Relaxed structures from a DFT study of randomly placed N vacancies in W2N (I41/amd); 12.0 per 100 lattice sites, or 36% of the N sites

They can include metastable forms, forms that only their symmetry keeps from distorting, and reference structures, such as a clean host or a free molecule. Many lattices were held, and may come from another functional. Learned potentials proposed many of the starting structures, and made any amorphous part.

A periodic cell (41 N and 128 W atoms), relaxed in PBEsol with the lattice free:
169
Lattice="-6.2666 -10.4651 -3.9526 10.4587 -6.2835 -3.964 2.0714 -6.2265 11.7425" pbc="T T T"
W 2.127 -14.7 -6
W 4.177 -16.768 -5.917
W 4.192 -12.533 -5.893
W 2.134 -12.598 -4.187
W 6.257 -12.547 -4.192
W 6.258 -8.342 -4.152
W 0.025 -14.662 -4.059
W -2.089 -12.596 -4.122
W 4.168 -14.65 -3.995
W 0.006 -10.475 -4.047
W 4.194 -10.449 -3.991
N 6.281 -14.619 -3.948
N -2.131 -10.489 -3.922
N 2.084 -10.494 -3.93
N 6.274 -10.458 -3.896
W 8.354 -10.456 -3.801
W -4.251 -10.448 -3.847
W 0.01 -12.631 -2.284
W 4.175 -16.718 -2.212
W 2.109 -14.625 -2.159
W -4.169 -12.547 -2.173
W 4.186 -8.381 -2.161
N 6.304 -16.698 -2.059
N 2.076 -12.516 -2.066
N 6.267 -12.531 -2.06
W -4.26 -8.369 -2.098
N 2.082 -16.725 -2.03
W 4.171 -12.559 -1.985
N -2.057 -12.544 -2.006
N -2.129 -8.351 -2.005
N 6.266 -8.35 -2.026
N 2.088 -8.335 -2.036
W 4.143 -4.254 -1.956
W 8.358 -12.534 -1.914
W 0.015 -8.351 -1.913
W 8.352 -8.383 -1.948
W -2.101 -6.256 -1.86
W 6.247 -14.612 -1.812
W 6.317 -10.46 -1.751
W -2.072 -10.434 -1.813
W 2.101 -10.448 -1.816
W 2.107 -6.219 -1.837
W 6.24 -6.229 -1.807
W 4.111 -18.894 -0.204
W 0.005 -14.716 -0.21
W 4.174 -10.516 -0.159
W -4.195 -10.445 -0.206
W 8.389 -6.307 -0.16
N 4.073 -16.751 -0.096
W 4.12 -14.639 -0.127
N 0.038 -12.576 -0.149
N -4.21 -12.548 -0.05
W 0.018 -10.472 -0.094
N 4.179 -8.39 -0.057
W -0.037 -6.333 -0.103
W -0.03 -2.021 -0.105
W 6.22 -16.696 0.048
W 2.154 -12.574 0.043
W 4.173 -6.306 -0.023
W 2.064 -4.181 0.042
W 1.958 -16.732 0.057
W 6.237 -12.562 0.07
W -2.08 -12.537 0.092
W 8.354 -10.489 0.09
W 2.051 -8.372 0.082
W 6.317 -8.369 0.102
W 10.389 -8.392 0.123
W -2.029 -8.334 0.097
N 0.003 -4.169 0.079
W 6.238 -18.806 1.663
W -2.07 -14.671 1.746
W 6.234 -14.65 1.788
W 2.14 -14.645 1.787
W -2.025 -10.444 1.781
W 2.045 -10.445 1.807
W 2.139 -6.26 1.825
W 6.275 -6.219 1.836
N 4.174 -18.799 1.899
W -0.006 -16.731 1.896
N 0.041 -14.599 1.901
W 4.185 -12.534 1.928
W 10.459 -10.474 1.899
N 4.165 -10.432 1.911
W 6.261 -10.448 1.908
W 8.342 -8.334 1.906
W 4.197 -4.171 1.893
W 2.083 -18.856 1.97
W 4.139 -16.655 2.001
W 8.334 -12.591 1.966
W 0.013 -12.483 1.966
W -0.007 -8.353 1.966
W 4.209 -8.296 2.048
N 0.037 -6.286 1.995
N 0.009 -2.092 1.996
W -4.203 -12.529 2.078
W -0.111 -4.191 2.179
W -2.081 -12.528 3.719
W 2.096 -12.525 3.709
W 2.102 -8.35 3.713
W 2.135 -4.176 3.697
W 6.225 -20.885 3.803
N 6.205 -18.806 3.756
W 6.271 -16.689 3.85
N -2.138 -14.627 3.848
W 4.173 -14.596 3.826
N 6.271 -14.58 3.84
W 8.366 -14.581 3.84
W 6.299 -12.514 3.787
W 10.441 -12.52 3.814
W 0.001 -10.437 3.839
W 8.346 -10.397 3.794
W 6.331 -8.348 3.805
W 2.057 -16.721 3.87
N 2.068 -14.639 3.87
N -2.118 -10.412 3.869
N 2.155 -10.441 3.913
W -2.098 -8.337 3.865
N 2.077 -6.262 3.931
W 4.201 -6.244 3.881
W 4.094 -18.815 4.03
W -4.261 -14.63 3.979
W -0.011 -14.597 4.017
W 4.28 -10.428 3.993
W -0.065 -6.266 4.081
W 4.202 -8.335 5.636
W 0.033 -16.668 5.728
W 4.19 -16.667 5.701
W 8.298 -16.664 5.716
W 0.006 -12.509 5.674
W 4.281 -12.497 5.686
W 8.375 -12.423 5.712
W -0.071 -8.385 5.724
N -2.114 -16.722 5.805
N -2.106 -12.453 5.827
N 2.155 -12.533 5.831
N 2.069 -8.342 5.847
N 2.08 -4.165 5.81
W 2.095 -18.775 5.906
W 2.095 -14.663 5.944
W 6.27 -14.59 5.887
W 10.432 -14.497 5.943
W 6.31 -10.465 5.872
W 10.392 -10.446 5.872
N 6.256 -8.387 5.908
W -2.116 -14.593 5.967
W 2.099 -10.425 6.029
W -2.108 -10.324 5.958
W 2.087 -6.258 6.037
W -0.014 -14.599 7.621
W 4.225 -14.614 7.593
W 0.01 -10.414 7.698
W 4.186 -6.258 7.665
N -0.029 -12.519 7.774
N 4.166 -12.538 7.798
W 6.266 -12.482 7.82
N 8.378 -12.493 7.82
W 4.196 -10.417 7.832
N 0.02 -8.301 7.811
N 4.254 -8.34 7.762
W -2.136 -12.496 7.948
W 10.44 -12.488 7.867
W 8.339 -10.41 7.88
W 2.093 -12.471 7.957
W 6.37 -8.36 8.016
W 2.108 -8.331 7.969
W 2.128 -10.415 9.711
N -0.013 -10.325 9.806
W 2.059 -6.206 9.764
W 4.144 -8.367 9.883

A periodic cell (41 N and 128 W atoms), relaxed in PBEsol with the lattice free:
169
Lattice="-8.3855 -4.1966 7.8293 -8.3527 4.1941 -7.7949 0.0139 -12.5641 -7.8" pbc="T T T"
N -8.344 -6.276 -13.664
W -8.371 -8.372 -13.501
W -6.279 -8.353 -11.889
W -10.461 -8.349 -11.851
W -8.374 -10.474 -11.592
N -6.257 -10.459 -11.629
W -4.19 -10.445 -11.611
W -8.363 -6.255 -11.559
W -8.298 -2.131 -11.589
W -8.374 -8.354 -9.9
W -8.381 -0.012 -9.862
N -10.451 -8.413 -9.764
N -6.262 -8.399 -9.788
W -4.198 -8.385 -9.771
W -8.364 -4.178 -9.842
W -12.53 -8.374 -9.736
N -6.238 -4.188 -9.693
N -10.459 -4.147 -9.747
W -10.44 -10.528 -9.628
W -10.484 -6.26 -9.627
W -6.302 -6.281 -9.611
W -6.312 -10.48 -9.528
W -4.156 -10.439 -7.964
W -8.408 -6.279 -7.951
W -4.178 -6.325 -7.974
W -8.377 -2.091 -7.96
W -8.383 2.097 -8.019
W -12.521 -10.419 -7.871
N -16.696 -12.539 -7.751
N -12.534 -12.543 -7.755
N -4.175 -12.543 -7.797
N -8.388 -8.377 -7.811
W -12.548 -6.269 -7.833
W -8.367 -10.475 -7.724
W -10.526 -8.355 -7.66
W -6.235 -8.38 -7.675
W -14.586 -8.328 -7.681
N -8.431 -4.184 -7.735
N -4.162 -4.19 -7.744
N -8.341 0.013 -7.742
W -14.598 -12.572 -7.577
W -6.295 -12.554 -7.587
W -10.553 -4.17 -7.611
W -6.275 -4.18 -7.591
W -6.238 0.022 -7.575
W -2.067 -6.37 -6.161
W -2.075 -10.398 -6.111
W -10.376 -10.513 -5.954
W -14.618 -10.439 -6.007
W -6.239 -2.078 -5.95
W -10.448 2.125 -6.05
W -6.259 -10.452 -5.871
N -4.173 -10.479 -5.861
W -4.144 -8.372 -5.929
N -8.358 -6.33 -5.862
N -4.128 -6.243 -5.888
N -8.395 -2.118 -5.856
N -4.152 -2.04 -5.923
N -8.334 2.076 -5.896
W -6.209 2.105 -5.938
N -12.49 -10.534 -5.773
W -12.507 -8.4 -5.803
W -14.632 -6.316 -5.794
N -12.532 -6.293 -5.783
W -6.254 -6.301 -5.831
W -10.48 -2.086 -5.789
W -12.461 -12.673 -5.659
W -4.194 -12.572 -5.699
W -8.414 -12.513 -5.668
W -8.364 -8.43 -5.692
W -10.453 -6.33 -5.703
W -12.504 -4.229 -5.691
W -8.393 -4.205 -5.616
W -4.139 -4.17 -5.645
W -8.404 -0.021 -5.636
W -2.092 -8.369 -4.077
W -6.248 -12.551 -3.997
N -2.151 -10.452 -3.978
W -6.202 -8.378 -3.96
W -14.66 -8.301 -3.984
N -2.096 -6.273 -4.017
W -6.25 -4.265 -4.008
W -14.628 -4.219 -3.957
W -6.277 -0.004 -4.021
N -10.423 -10.484 -3.869
N -14.629 -10.427 -3.888
W -10.454 -8.408 -3.864
W -2.075 -4.222 -3.917
W -12.587 -2.096 -3.889
N -6.275 -2.137 -3.86
W -10.471 0.019 -3.902
N -10.517 2.09 -3.947
W -8.344 -14.64 -3.767
W -4.251 -14.644 -3.783
W -8.347 -10.468 -3.836
W -4.284 -10.432 -3.771
W -8.314 -6.312 -3.768
W -4.239 -6.34 -3.803
W -10.438 -4.212 -3.829
W -4.147 -2.105 -3.788
W -10.44 -12.577 -3.738
W -12.533 -10.474 -3.667
W -12.573 -6.345 -3.725
W -8.405 -2.089 -3.742
W -12.504 -4.159 -2.076
W -4.108 -4.211 -2.059
W -12.494 -0.039 -2.072
W -4.165 -0.009 -2.096
W -10.463 -14.698 -1.967
W -6.235 -14.654 -1.953
W -6.237 -10.453 -1.955
W -12.53 -8.383 -2.022
W -8.371 -8.37 -2.044
W -10.427 -6.273 -1.982
W -8.32 -4.202 -1.993
W -14.612 -2.093 -2.033
W -10.51 -2.114 -1.958
W -2.093 -2.112 -1.953
W -8.447 0.01 -2.048
N -6.282 -12.557 -1.939
W -8.324 -12.544 -1.95
N -6.301 -8.364 -1.86
W -4.187 -8.349 -1.879
W -14.67 -6.276 -1.918
W -6.223 -6.281 -1.935
W -2.134 -6.23 -1.867
N -6.229 -4.183 -1.91
N -14.597 -0.003 -1.878
N -6.302 -0.002 -1.895
W -10.446 -10.447 -1.788
N -14.633 -4.173 -1.849
W -6.279 -2.102 -1.766
W -8.349 -14.618 -0.161
W -12.466 -6.278 -0.221
W -4.142 -2.096 -0.197
W -10.439 -12.597 -0.115
W -8.31 -10.483 -0.139
W -10.426 -8.308 -0.056
W -8.386 -6.18 -0.142
W -8.434 -2.211 -0.14
W -2.078 0.011 -0.144
N -12.52 -4.211 0.046
W -10.429 -4.212 0.007
N -4.257 -4.199 0.023
W -2.103 -4.217 -0.023
W -12.487 -2.116 0.031
N -8.377 -0.094 0.042
W -10.463 -0.047 -0.032
N -8.294 -8.335 0.079
W -4.221 -6.289 0.096
W -6.153 -8.331 0.24
W -6.379 -4.224 0.191
W -8.412 -12.561 1.896
N -8.396 -10.442 1.949
N -4.191 -2.141 1.907
W -10.462 -6.274 2.017
N -8.365 -6.287 1.963
W -6.294 -6.285 2.035
W -8.464 -4.178 2.019
W -10.508 -2.073 2.022
W -6.306 -2.1 1.975
N -8.428 -2.046 1.951
W -4.172 -4.242 2.13
W -8.381 -8.367 2.205
W -12.5 -4.123 2.152
W -6.309 -4.143 3.813
W -10.446 -4.183 3.958
W -8.372 -6.275 4.052
W -8.364 -4.195 5.736

A periodic cell (41 N and 128 W atoms), relaxed in PBEsol with the lattice free:
169
Lattice="-6.2901 -10.4693 -3.9133 12.5613 -4.1748 -0.0047 -2.1008 -6.2713 11.7188" pbc="T T T"
W 4.156 -8.368 -2.171
W -0.028 -8.334 -2.208
W 6.303 -14.628 -2.056
N 6.283 -12.534 -2.053
N -2.107 -8.344 -2.091
N 2.067 -12.566 -1.983
W 4.187 -12.554 -1.952
W -4.198 -8.386 -1.984
N -2.161 -12.512 -1.944
W -0.041 -12.526 -1.856
W 2.072 -10.465 -1.944
N 2.063 -8.355 -1.925
W 6.314 -10.476 -1.786
W -2.146 -10.442 -1.769
W -2.15 -6.264 -1.798
W 4.216 -14.563 -0.153
W -0.04 -14.583 -0.119
W 4.187 -10.52 -0.129
W 8.363 -10.456 -0.077
W -0.013 -10.43 -0.063
N -0.026 -8.34 -0.077
W 8.361 -6.289 -0.09
W -0.012 -6.209 -0.101
W 4.157 -6.221 -0.075
W -0.016 -2.106 -0.069
W 4.21 -2.141 -0.134
N -4.193 -12.54 -0.032
W -4.254 -10.45 -0.017
N 4.18 -8.378 -0.038
W 10.47 -4.116 -0.014
W 6.293 -12.629 0.059
W 2.086 -12.527 0.09
W -2.137 -8.356 0.057
W 6.314 -8.36 0.087
W -2.101 -4.178 0.06
W 2.082 -4.208 0.081
W 6.188 -4.121 0.147
N 8.356 -4.131 0.061
W -2.092 -12.546 0.162
W 2.071 -8.326 0.167
W -6.256 -12.604 0.286
W 2.07 -2.062 1.715
W 2.091 -14.599 1.785
W 6.277 -10.469 1.767
W -2.087 -10.403 1.823
W 2.029 -10.433 1.795
W -2.093 -6.254 1.76
W 6.259 -6.254 1.805
W 10.481 -6.259 1.78
W 2.075 -6.243 1.794
N 4.197 -14.67 1.936
W 4.183 -12.532 1.937
W 8.369 -8.345 1.916
W -0.009 -4.18 1.938
W -2.122 -14.618 2.022
N -0.026 -14.607 1.97
W 6.267 -14.644 1.99
W -0.034 -12.529 1.97
N 8.374 -10.474 2.018
N 4.153 -10.443 1.983
W -4.158 -8.372 1.977
N -0.005 -6.298 2.035
N 8.373 -6.251 2.015
W 4.173 -4.149 1.978
W -4.168 -12.514 2.114
W -0.01 -8.419 2.051
W 4.185 -8.343 2.076
N 4.157 -6.237 2.058
N 0.007 -2.083 2.058
W 4.212 -16.763 2.167
W 8.356 -4.167 2.163
W 2.097 -12.545 3.691
W 6.298 -8.348 3.712
W 10.479 -8.337 3.722
W 2.047 -16.773 3.774
W 6.286 -12.581 3.761
W 0.027 -10.431 3.84
W -4.138 -14.67 3.923
N 2.075 -14.66 3.895
W -6.251 -12.529 3.884
W -2.025 -12.508 3.889
N 2.127 -10.461 3.872
N 6.325 -10.456 3.902
W -4.156 -10.396 3.879
N -2.092 -10.449 3.868
W -2.083 -8.334 3.896
N -2.058 -6.235 3.884
N 2.095 -6.24 3.925
N 6.272 -6.244 3.921
N 10.515 -6.226 3.937
W 4.218 -14.598 4.029
W 2.132 -8.356 3.969
W -0.065 -14.623 4.058
W 4.215 -10.434 4.081
W 8.407 -10.423 4.121
W 8.399 -6.303 4.124
W 2.091 -4.159 4.087
W 0.024 -6.264 4.196
W 4.161 -6.272 4.19
W -4.142 -12.549 5.635
W -4.241 -16.779 5.683
W 4.203 -16.735 5.675
W -6.268 -14.64 5.652
W 8.432 -12.563 5.72
W 4.191 -12.541 5.736
W 2.054 -18.832 5.82
W -0.027 -16.755 5.825
W -2.106 -14.678 5.837
W 6.299 -14.636 5.8
W -0.015 -12.521 5.796
N 2.068 -12.518 5.796
W -0.015 -8.433 5.776
N 6.284 -8.364 5.815
N 10.507 -8.412 5.837
N 2.099 -16.751 5.852
N -2.15 -16.74 5.874
N 6.322 -12.563 5.875
W -2.074 -10.431 5.919
W 4.198 -8.384 5.864
W 2.041 -14.641 6.014
W 6.305 -10.458 6.026
W 2.084 -10.396 5.958
W 8.404 -8.411 5.974
W -2.086 -6.347 6.015
W 6.27 -6.267 6.029
W 0.019 -4.207 6.017
W 2.082 -6.311 6.053
W 4.2 -18.951 7.545
W -4.261 -14.65 7.484
W -4.208 -10.526 7.53
W 6.238 -16.777 7.62
W 4.209 -14.678 7.589
W -0.034 -18.716 7.662
W -0.054 -14.646 7.687
W -2.112 -12.575 7.75
W -0.025 -10.566 7.678
W 4.169 -10.409 7.693
W 4.214 -6.307 7.717
N 4.131 -16.814 7.792
W -6.302 -16.694 7.762
N -4.18 -16.748 7.818
N -4.212 -12.587 7.771
N 8.342 -12.615 7.821
N 4.137 -12.549 7.838
W 8.351 -10.517 7.831
W -2.114 -8.423 7.813
W 2.08 -8.425 7.843
W -0.027 -6.36 7.846
W -2.024 -16.775 7.943
W 1.998 -16.761 7.926
W 2.011 -12.531 7.905
N 0.001 -8.457 7.852
W 6.281 -8.372 7.91
W 6.256 -12.541 7.981
W 10.425 -8.416 7.958
N 4.148 -14.651 9.698
W -0.04 -12.535 9.709
W 6.303 -10.453 9.675
N -4.218 -10.442 9.671
N -0.027 -10.403 9.741
W 4.157 -8.378 9.691
W -2.112 -6.355 9.658
W 6.256 -14.633 9.788
W -2.121 -10.477 9.79
W 2.069 -10.463 9.8
N 4.202 -10.465 9.785
W 4.177 -12.543 9.939
W 8.367 -12.504 9.913
W -0.049 -8.319 9.942
